Relaxed structures from a DFT study of Sn on N's site at the coherent twin boundary on (111) in BN (F-43m)

They can include metastable forms and reference structures, such as a clean host or a free molecule. Learned potentials proposed many of the starting structures, and made any amorphous part.

A guest at one site (B192N191Sn, charge -1), relaxed in r2SCAN:
384
Lattice="7.6573 -4.4209 0 0 8.8419 0 0 0 33.382" pbc="T T T"
N 3.829 -2.211 1.541
N 6.381 -2.211 1.541
N 0 0 1.541
N 2.553 0 1.541
N 5.105 0 1.541
N 1.276 2.21 1.541
N 3.829 2.21 1.541
N 6.381 2.21 1.541
N 0 4.421 1.541
N 2.553 4.421 1.541
N 5.105 4.421 1.541
N 1.276 6.631 1.541
B 5.105 -2.947 2.061
B 1.276 -0.737 2.061
B 3.829 -0.737 2.061
B 6.381 -0.737 2.061
B 0 1.474 2.061
B 2.553 1.474 2.061
B 5.105 1.474 2.061
B 1.276 3.684 2.061
B 3.829 3.684 2.061
B 6.381 3.684 2.061
B 0 5.894 2.061
B 2.553 5.895 2.061
N 5.105 -2.947 3.616
N 1.276 -0.737 3.616
N 3.829 -0.737 3.616
N 6.381 -0.737 3.616
N 0 1.474 3.616
N 2.553 1.474 3.617
N 5.105 1.474 3.616
N 1.276 3.684 3.616
N 3.829 3.684 3.616
N 6.381 3.684 3.616
N 0 5.894 3.616
N 2.553 5.895 3.616
B 6.381 -3.684 4.138
B 2.553 -1.474 4.139
B 5.105 -1.474 4.138
B 1.276 0.737 4.139
B 3.829 0.737 4.139
B 6.381 0.737 4.138
B 0 2.947 4.139
B 2.553 2.947 4.139
B 5.105 2.947 4.139
B 1.276 5.158 4.138
B 3.829 5.158 4.138
B 0 7.368 4.138
N 6.381 -3.684 5.691
N 2.553 -1.474 5.692
N 5.105 -1.474 5.691
N 1.276 0.737 5.692
N 3.829 0.737 5.692
N 6.381 0.737 5.691
N 0 2.947 5.692
N 2.553 2.947 5.692
N 5.105 2.947 5.692
N 1.276 5.158 5.691
N 3.829 5.158 5.691
N 0 7.368 5.691
B 3.829 -2.211 6.215
B 6.381 -2.211 6.215
B 0 0 6.215
B 2.553 0 6.216
B 5.105 0 6.215
B 1.276 2.21 6.216
B 3.829 2.21 6.216
B 6.381 2.21 6.215
B 0 4.421 6.215
B 2.553 4.421 6.215
B 5.105 4.421 6.215
B 1.276 6.631 6.215
N 3.83 -2.21 7.765
N 6.381 -2.211 7.765
N 2.553 0 7.766
N 5.106 -0.001 7.766
N 1.276 2.211 7.766
N 3.829 2.211 7.766
N 6.381 2.21 7.765
N 0.001 4.421 7.765
N 2.553 4.422 7.766
N 5.104 4.421 7.765
N 7.656 4.42 7.766
N 1.275 6.632 7.765
B 5.105 -2.947 8.298
B 7.656 -2.948 8.296
B 3.83 -0.738 8.296
B 6.385 -0.739 8.295
B 2.553 1.474 8.298
B 5.106 1.473 8.296
B 1.276 3.685 8.296
B 3.829 3.685 8.296
B 6.378 3.682 8.295
B 0 5.894 8.298
B 2.553 5.898 8.295
B 1.275 8.104 8.296
N 5.105 -2.947 9.863
N 7.654 -2.95 9.856
N 3.832 -0.738 9.856
N 6.388 -0.741 9.855
N 2.553 1.474 9.859
N 5.108 1.471 9.856
N 1.277 3.688 9.856
N 3.828 3.688 9.856
N 6.374 3.68 9.855
N 0 5.895 9.863
N 2.553 5.903 9.855
N 1.273 8.104 9.856
B 3.83 -2.207 10.392
B 6.384 -2.213 10.392
B 2.553 -0.004 10.386
B 5.117 -0.007 10.38
B 1.273 2.212 10.386
B 3.832 2.212 10.386
B 6.379 2.208 10.392
B 0.003 4.42 10.392
B 2.553 4.434 10.38
B 5.102 4.42 10.392
B 7.646 4.414 10.38
B 1.275 6.635 10.392
N 3.831 -2.207 11.947
N 6.383 -2.215 11.947
N 2.553 -0.009 11.926
N 5.127 -0.013 11.915
N 1.268 2.215 11.926
N 3.837 2.215 11.926
N 6.379 2.206 11.947
N 0.005 4.421 11.947
N 2.553 4.447 11.915
N 5.1 4.421 11.947
N 7.635 4.408 11.915
N 1.274 6.635 11.947
B 1.244 0.718 12.433
B 3.861 0.718 12.433
B 2.553 2.985 12.433
B 2.553 -1.471 12.476
B 5.112 -1.476 12.472
B 6.387 0.732 12.472
B 0.003 2.946 12.476
B 5.102 2.946 12.475
B 7.65 2.944 12.472
B 1.278 5.166 12.472
B 3.827 5.166 12.472
B 6.375 5.153 12.472
N 1.224 0.706 13.939
N 3.881 0.707 13.939
N 2.553 3.008 13.939
N 2.553 -1.474 14.04
N 5.113 -1.48 14.034
N 6.39 0.733 14.034
N 0 2.947 14.04
N 5.105 2.948 14.04
N 7.65 2.941 14.034
N 1.275 5.167 14.034
N 3.83 5.167 14.034
N 6.372 5.154 14.034
B 2.552 1.474 14.212
B 5.105 -2.947 14.569
B 7.643 -2.948 14.562
B 3.836 -0.749 14.562
B 6.38 -0.736 14.573
B 5.119 1.473 14.562
B 1.27 3.697 14.562
B 3.835 3.697 14.562
B 6.382 3.685 14.573
B 0 5.895 14.569
B 2.553 5.894 14.573
B 1.269 8.093 14.562
N 5.105 -2.947 16.143
N 7.549 -2.939 16.148
N 3.876 -0.835 16.148
N 6.372 -0.732 16.141
Sn 2.553 1.474 16.142
N 5.213 1.482 16.149
N 6.39 3.689 16.141
N 1.215 3.774 16.149
N 3.89 3.774 16.149
N 0 5.895 16.143
N 2.553 5.884 16.141
N 1.229 8.007 16.148
B 6.336 -2.207 16.663
B 5.113 -0.004 16.669
B 7.632 0.037 16.663
B 6.426 2.214 16.663
B 2.553 4.43 16.669
B 7.65 4.417 16.669
B 5.13 4.458 16.663
B 1.257 6.591 16.663
B 3.848 6.591 16.663
B 2.553 -0.335 16.797
B 0.986 2.378 16.797
B 4.119 2.378 16.797
N 0.002 0.001 18.249
N 5.103 0.001 18.249
N 2.553 4.418 18.249
N 6.365 -2.204 18.26
N 2.553 -0.074 18.341
N 7.643 0.011 18.26
N 1.212 2.248 18.342
N 3.893 2.248 18.341
N 6.398 2.217 18.26
N 5.119 4.432 18.26
N 1.274 6.614 18.26
N 3.831 6.614 18.26
B 6.382 -3.676 18.77
B 5.097 -1.477 18.77
B 7.629 -1.457 18.816
B 1.269 0.733 18.784
B 3.836 0.733 18.784
B 6.38 0.745 18.77
B 2.553 2.956 18.784
B 5.133 2.964 18.817
B 1.27 5.153 18.77
B 3.836 5.153 18.77
B 2.553 7.335 18.817
B 0.008 7.365 18.77
N 6.385 -3.68 20.351
N 5.099 -1.472 20.351
N 7.635 -1.461 20.38
N 1.273 0.735 20.359
N 3.832 0.735 20.359
N 6.377 0.741 20.351
N 2.553 2.951 20.359
N 5.127 2.96 20.38
N 1.275 5.152 20.351
N 3.83 5.152 20.351
N 2.553 7.342 20.379
N 0.006 7.37 20.351
B 5.105 -2.947 20.859
B 7.654 -2.943 20.87
B 3.827 -0.742 20.87
B 6.371 -0.731 20.874
B 2.553 1.474 20.862
B 5.109 1.478 20.87
B 1.271 3.685 20.87
B 3.834 3.685 20.87
B 6.392 3.69 20.874
B 0 5.895 20.859
B 2.553 5.882 20.874
B 1.278 8.1 20.87
N 5.105 -2.947 22.434
N 7.656 -2.947 22.44
N 3.829 -0.738 22.44
N 6.374 -0.733 22.443
N 2.553 1.474 22.437
N 5.106 1.474 22.44
N 1.275 3.684 22.44
N 3.83 3.684 22.44
N 6.388 3.688 22.443
N 0 5.895 22.434
N 2.553 5.887 22.443
N 1.277 8.104 22.44
B 6.379 -2.209 22.949
B 2.553 0 22.948
B 7.655 0.001 22.949
B 1.276 2.211 22.948
B 3.829 2.211 22.948
B 6.383 2.212 22.949
B 5.107 4.422 22.949
B 1.277 6.629 22.949
B 3.829 6.629 22.949
B 0.002 0.001 22.953
B 5.103 0.001 22.953
B 2.553 4.418 22.953
N 3.829 -2.211 24.517
N 6.38 -2.21 24.517
N 0.001 0.001 24.52
N 2.553 0 24.517
N 5.104 0.001 24.52
N 1.276 2.21 24.517
N 3.829 2.21 24.517
N 6.382 2.211 24.517
N -0.001 4.421 24.517
N 2.553 4.419 24.52
N 5.106 4.421 24.517
N 1.276 6.631 24.517
B 6.382 -3.684 25.034
B 2.553 -1.474 25.033
B 5.104 -1.474 25.034
B 1.277 0.737 25.035
B 3.828 0.737 25.035
B 6.381 0.737 25.034
B 0 2.947 25.033
B 2.553 2.947 25.035
B 5.105 2.947 25.033
B 1.276 5.157 25.034
B 3.829 5.157 25.034
B 0.001 7.368 25.034
N 6.381 -3.684 26.613
N 2.553 -1.474 26.613
N 5.105 -1.474 26.613
N 1.277 0.737 26.614
N 3.828 0.737 26.614
N 6.381 0.737 26.613
N 0 2.947 26.613
N 2.553 2.947 26.614
N 5.105 2.947 26.613
N 1.276 5.158 26.613
N 3.829 5.158 26.613
N 0 7.368 26.613
B 3.829 -2.211 27.13
B 6.381 -2.21 27.13
B 0 0 27.13
B 2.553 0 27.13
B 5.105 0 27.13
B 1.276 2.21 27.13
B 3.829 2.21 27.13
B 6.381 2.21 27.13
B 0 4.421 27.13
B 2.553 4.421 27.13
B 5.105 4.421 27.13
B 1.276 6.631 27.13
N 3.829 -2.211 28.693
N 6.381 -2.211 28.693
N 0 0 28.693
N 2.553 0 28.693
N 5.105 0 28.693
N 1.276 2.21 28.693
N 3.829 2.21 28.693
N 6.381 2.21 28.693
N 0 4.421 28.693
N 2.553 4.421 28.693
N 5.105 4.421 28.693
N 1.276 6.631 28.693
B 5.105 -2.947 29.208
B 1.276 -0.737 29.208
B 3.829 -0.737 29.208
B 6.381 -0.737 29.208
B 0 1.474 29.208
B 2.553 1.474 29.208
B 5.105 1.474 29.208
B 1.276 3.684 29.208
B 3.829 3.684 29.208
B 6.381 3.684 29.208
B 0 5.895 29.208
B 2.553 5.894 29.208
N 5.105 -2.947 30.77
N 1.276 -0.737 30.77
N 3.829 -0.737 30.77
N 6.381 -0.737 30.77
N 0 1.474 30.77
N 2.553 1.474 30.77
N 5.105 1.474 30.77
N 1.276 3.684 30.77
N 3.829 3.684 30.77
N 6.381 3.684 30.77
N 0 5.894 30.77
N 2.553 5.894 30.77
B 6.381 -3.684 31.287
B 2.553 -1.474 31.287
B 5.105 -1.474 31.287
B 1.276 0.737 31.287
B 3.829 0.737 31.287
B 6.381 0.737 31.287
B 0 2.947 31.287
B 2.553 2.947 31.287
B 5.105 2.947 31.287
B 1.276 5.158 31.287
B 3.829 5.158 31.287
B 0 7.368 31.287
N 6.381 -3.684 32.846
N 2.553 -1.474 32.846
N 5.105 -1.474 32.846
N 1.276 0.737 32.846
N 3.829 0.737 32.846
N 6.381 0.737 32.846
N 0 2.947 32.846
N 2.553 2.947 32.846
N 5.105 2.947 32.846
N 1.276 5.158 32.846
N 3.829 5.158 32.846
N 0 7.368 32.846
B 3.829 -2.211 33.365
B 6.381 -2.211 33.365
B 0 0 33.365
B 2.553 0 33.365
B 5.105 0 33.365
B 1.276 2.21 33.365
B 3.829 2.21 33.365
B 6.381 2.21 33.365
B 0 4.421 33.365
B 2.553 4.421 33.365
B 5.105 4.421 33.365
B 1.276 6.631 33.365

A guest at one site (B192N191Sn, charge -1), relaxed in r2SCAN:
384
Lattice="7.6573 -4.4209 0 0 8.8419 0 0 0 33.382" pbc="T T T"
N 3.839 -2.215 1.536
N 6.335 -2.112 1.543
Sn 0.001 0 1.536
N 2.662 -0.008 1.543
N 5.106 0.001 1.538
N 6.321 2.121 1.543
N 3.821 2.206 1.536
N 1.324 2.309 1.543
N 0.001 4.432 1.536
N 2.553 4.422 1.538
N 4.998 4.413 1.543
N 1.339 6.543 1.543
B 5.098 -2.942 2.064
B 3.875 -0.739 2.058
B 6.363 -0.696 2.058
B 5.081 1.437 2.058
B 2.561 1.479 2.064
B 1.297 3.725 2.058
B 3.785 3.682 2.058
B 0.001 5.886 2.064
B 2.579 5.858 2.058
B 1.567 -0.903 2.191
B 0.001 1.809 2.191
B 6.092 3.517 2.191
N 5.108 -2.948 3.644
N 2.551 1.473 3.644
N 0.001 5.898 3.644
N 1.341 -0.773 3.736
N 3.846 -0.743 3.655
N 6.38 -0.718 3.655
N 0.001 1.548 3.736
N 5.092 1.463 3.655
N 6.318 3.648 3.736
N 1.28 3.702 3.655
N 3.813 3.678 3.655
N 2.568 5.884 3.655
B 6.375 -3.679 4.178
B 2.582 -1.49 4.211
B 5.114 -1.47 4.165
B 1.285 0.742 4.179
B 3.829 0.729 4.165
B 6.375 0.742 4.165
B 5.077 2.931 4.211
B 0.001 2.981 4.211
B 2.546 2.951 4.165
B 3.831 5.15 4.165
B 1.284 5.163 4.165
B 0.001 7.36 4.179
N 5.112 -1.475 5.745
N 3.826 0.733 5.745
N 6.38 0.743 5.745
N 2.548 2.946 5.745
N 1.279 5.164 5.745
N 3.834 5.154 5.745
N 6.379 -3.682 5.753
N 2.576 -1.486 5.774
N 1.281 0.739 5.753
N 5.084 2.935 5.774
N 0.001 2.974 5.774
N 0.001 7.365 5.753
B 3.84 -2.216 6.268
B 6.384 -2.204 6.264
B 0.001 0.001 6.257
B 2.557 -0.004 6.264
B 5.106 0.001 6.254
B 1.276 2.216 6.264
B 3.819 2.205 6.268
B 6.377 2.21 6.264
B 0.001 4.434 6.268
B 2.553 4.422 6.254
B 5.102 4.417 6.264
B 1.283 6.631 6.264
N 3.836 -2.214 7.837
N 6.382 -2.209 7.834
N 0.001 0.001 7.83
N 2.554 0 7.834
N 5.106 0.001 7.828
N 1.277 2.212 7.834
N 3.823 2.207 7.837
N 6.381 2.211 7.834
N 0.001 4.429 7.837
N 2.553 4.422 7.828
N 5.105 4.421 7.834
N 1.278 6.632 7.834
B 1.278 -0.736 8.347
B 3.831 -0.737 8.347
B 6.382 -0.734 8.347
B 0.001 1.475 8.347
B 5.104 1.473 8.347
B 1.277 3.687 8.347
B 3.828 3.683 8.347
B 6.382 3.684 8.347
B 2.555 5.894 8.347
B 5.108 -2.948 8.351
B 2.551 1.473 8.351
B 0.001 5.898 8.351
N 5.107 -2.947 9.931
N 1.277 -0.736 9.929
N 3.83 -0.736 9.929
N 6.382 -0.735 9.929
N 0.001 1.474 9.929
N 2.552 1.474 9.931
N 5.105 1.474 9.929
N 1.277 3.685 9.929
N 3.829 3.685 9.929
N 6.382 3.685 9.929
N 0.001 5.897 9.931
N 2.554 5.895 9.929
B 3.83 -2.21 10.444
B 6.383 -2.21 10.444
B 0.001 0.001 10.443
B 2.553 0 10.444
B 5.106 0.001 10.444
B 1.277 2.211 10.444
B 3.829 2.211 10.444
B 6.382 2.211 10.444
B 0.001 4.422 10.444
B 2.553 4.422 10.444
B 5.106 4.421 10.444
B 1.278 6.632 10.444
N 3.83 -2.21 12.009
N 6.382 -2.21 12.009
N 0.001 0.001 12.009
N 2.553 0 12.009
N 5.106 0.001 12.009
N 1.277 2.211 12.009
N 3.83 2.211 12.009
N 6.382 2.211 12.009
N 0.001 4.422 12.009
N 2.553 4.422 12.009
N 5.106 4.421 12.009
N 1.278 6.632 12.009
B 6.382 -3.683 12.523
B 2.554 -1.473 12.523
B 5.106 -1.473 12.523
B 1.277 0.738 12.523
B 3.83 0.737 12.523
B 6.382 0.738 12.523
B 0.001 2.948 12.523
B 2.553 2.948 12.523
B 5.106 2.948 12.523
B 1.277 5.159 12.523
B 3.83 5.158 12.523
B 0.001 7.369 12.523
N 6.382 -3.683 14.087
N 2.553 -1.473 14.087
N 5.106 -1.473 14.087
N 1.277 0.738 14.087
N 3.83 0.738 14.087
N 6.382 0.738 14.087
N 0.001 2.948 14.087
N 2.553 2.948 14.087
N 5.106 2.948 14.087
N 1.277 5.159 14.087
N 3.83 5.158 14.087
N 0.001 7.369 14.087
B 5.106 -2.947 14.603
B 1.277 -0.736 14.603
B 3.83 -0.736 14.603
B 6.382 -0.736 14.603
B 0.001 1.474 14.603
B 2.553 1.474 14.603
B 5.106 1.474 14.603
B 1.277 3.685 14.603
B 3.83 3.685 14.603
B 6.382 3.685 14.603
B 0.001 5.895 14.603
B 2.553 5.895 14.603
N 5.106 -2.947 16.164
N 1.277 -0.736 16.164
N 3.83 -0.736 16.164
N 6.382 -0.736 16.164
N 0.001 1.474 16.164
N 2.553 1.474 16.164
N 5.106 1.474 16.164
N 1.277 3.685 16.164
N 3.83 3.685 16.164
N 6.382 3.685 16.164
N 0.001 5.895 16.164
N 2.553 5.895 16.164
B 3.83 -2.21 16.682
B 6.382 -2.21 16.682
B 0.001 0.001 16.682
B 2.553 0.001 16.682
B 5.106 0.001 16.682
B 1.277 2.211 16.682
B 3.83 2.211 16.682
B 6.382 2.211 16.682
B 0.001 4.422 16.682
B 2.553 4.422 16.682
B 5.106 4.422 16.682
B 1.277 6.632 16.682
N 3.83 -2.21 18.241
N 6.382 -2.21 18.241
N 0.001 0.001 18.241
N 2.553 0.001 18.241
N 5.106 0.001 18.241
N 1.277 2.211 18.241
N 3.83 2.211 18.241
N 6.382 2.211 18.241
N 0.001 4.422 18.241
N 2.553 4.422 18.241
N 5.106 4.422 18.241
N 1.277 6.632 18.241
B 6.382 -3.683 18.76
B 2.553 -1.473 18.76
B 5.106 -1.473 18.76
B 1.277 0.738 18.76
B 3.83 0.738 18.76
B 6.382 0.738 18.76
B 0.001 2.948 18.76
B 2.553 2.948 18.76
B 5.106 2.948 18.76
B 1.277 5.158 18.76
B 3.83 5.158 18.76
B 0.001 7.369 18.76
N 6.382 -3.683 20.317
N 2.553 -1.473 20.317
N 5.106 -1.473 20.317
N 1.277 0.737 20.317
N 3.83 0.738 20.317
N 6.382 0.737 20.317
N 0.001 2.948 20.317
N 2.553 2.948 20.317
N 5.106 2.948 20.317
N 1.277 5.158 20.317
N 3.83 5.158 20.317
N 0.001 7.369 20.317
B 5.106 -2.947 20.838
B 1.277 -0.736 20.838
B 3.83 -0.736 20.838
B 6.382 -0.736 20.838
B 0.001 1.474 20.838
B 2.553 1.474 20.838
B 5.106 1.474 20.838
B 1.277 3.685 20.838
B 3.83 3.685 20.838
B 6.382 3.685 20.838
B 0.001 5.895 20.838
B 2.553 5.895 20.838
N 5.106 -2.947 22.393
N 1.277 -0.736 22.393
N 3.83 -0.736 22.393
N 6.382 -0.736 22.393
N 0.001 1.474 22.393
N 2.553 1.474 22.393
N 5.106 1.474 22.393
N 1.277 3.685 22.393
N 3.83 3.685 22.393
N 6.382 3.685 22.393
N 0.001 5.895 22.393
N 2.553 5.895 22.393
B 3.83 -2.21 22.915
B 6.382 -2.21 22.915
B 0.001 0.001 22.915
B 2.553 0.001 22.915
B 5.106 0.001 22.915
B 1.277 2.211 22.915
B 3.83 2.211 22.915
B 6.382 2.211 22.915
B 0.001 4.422 22.915
B 2.553 4.422 22.915
B 5.106 4.422 22.915
B 1.277 6.632 22.915
N 3.829 -2.21 24.468
N 6.382 -2.21 24.468
N 0.001 0.001 24.468
N 2.554 0.001 24.468
N 5.106 0.001 24.468
N 1.278 2.211 24.468
N 3.83 2.211 24.468
N 6.382 2.211 24.468
N 0.001 4.421 24.468
N 2.553 4.422 24.468
N 5.106 4.422 24.468
N 1.277 6.632 24.468
B 6.382 -3.683 24.997
B 2.553 -1.473 24.996
B 5.105 -1.473 24.996
B 1.277 0.738 24.997
B 3.83 0.738 24.996
B 6.382 0.737 24.996
B 0.001 2.947 24.996
B 2.554 2.948 24.996
B 5.106 2.948 24.996
B 1.277 5.158 24.996
B 3.829 5.159 24.996
B 0.001 7.369 24.997
N 6.382 -3.683 26.56
N 2.552 -1.472 26.558
N 5.105 -1.472 26.56
N 1.278 0.738 26.56
N 3.831 0.738 26.56
N 6.382 0.736 26.56
N 0.001 2.946 26.558
N 2.555 2.949 26.56
N 5.107 2.949 26.558
N 1.277 5.157 26.56
N 3.828 5.159 26.56
N 0.001 7.368 26.56
B 3.826 -2.208 27.087
B 6.381 -2.209 27.088
B 0.001 0.001 27.09
B 2.554 0.001 27.088
B 5.106 0.001 27.09
B 1.278 2.212 27.088
B 3.833 2.213 27.087
B 6.382 2.21 27.088
B 0.001 4.417 27.087
B 2.553 4.422 27.09
B 5.105 4.422 27.088
B 1.277 6.631 27.088
N 3.823 -2.206 28.633
N 6.379 -2.208 28.635
N 0.001 0.001 28.637
N 2.556 0.003 28.635
N 5.106 0.001 28.642
N 1.28 2.213 28.635
N 3.837 2.215 28.633
N 6.382 2.208 28.635
N 0.001 4.413 28.633
N 2.553 4.422 28.642
N 5.103 4.424 28.635
N 1.277 6.629 28.635
B 5.094 -2.94 29.155
B 1.28 -0.738 29.162
B 3.827 -0.734 29.168
B 6.381 -0.739 29.168
B 0.001 1.478 29.162
B 2.565 1.481 29.155
B 5.109 1.475 29.168
B 1.278 3.682 29.168
B 3.832 3.687 29.168
B 6.379 3.683 29.162
B 0.001 5.882 29.155
B 2.55 5.896 29.168
N 5.084 -2.934 30.692
N 1.285 -0.741 30.703
N 3.828 -0.732 30.724
N 6.38 -0.74 30.724
N 0.001 1.483 30.703
N 2.576 1.487 30.692
N 5.111 1.474 30.724
N 1.28 3.681 30.724
N 3.832 3.689 30.724
N 6.374 3.68 30.703
N 0.001 5.869 30.692
N 2.549 5.895 30.724
B 6.35 -3.665 31.21
B 5.098 -1.47 31.249
B 3.836 0.742 31.249
B 6.383 0.73 31.249
B 1.31 0.756 31.21
B 2.561 2.951 31.249
B 1.276 5.151 31.249
B 3.824 5.163 31.249
B 0.001 7.331 31.21
B 2.551 -1.472 31.252
B 0.001 2.945 31.252
B 5.109 2.949 31.252
N 6.329 -3.653 32.716
N 1.33 0.768 32.716
N 0.001 7.308 32.716
N 2.554 -1.473 32.817
N 5.098 -1.467 32.81
N 3.839 0.741 32.81
N 6.381 0.728 32.81
N 0.001 2.948 32.817
N 5.106 2.948 32.817
N 2.561 2.954 32.81
N 1.279 5.149 32.81
N 3.821 5.162 32.81
B 0.001 0 32.988
B 3.831 -2.21 33.349
B 6.374 -2.198 33.339
B 2.568 0.001 33.339
B 5.106 0.001 33.345
B 1.285 2.223 33.339
B 3.829 2.211 33.349
B 6.376 2.198 33.339
B 0.001 4.422 33.349
B 2.553 4.421 33.345
B 5.092 4.422 33.339
B 1.284 6.619 33.339
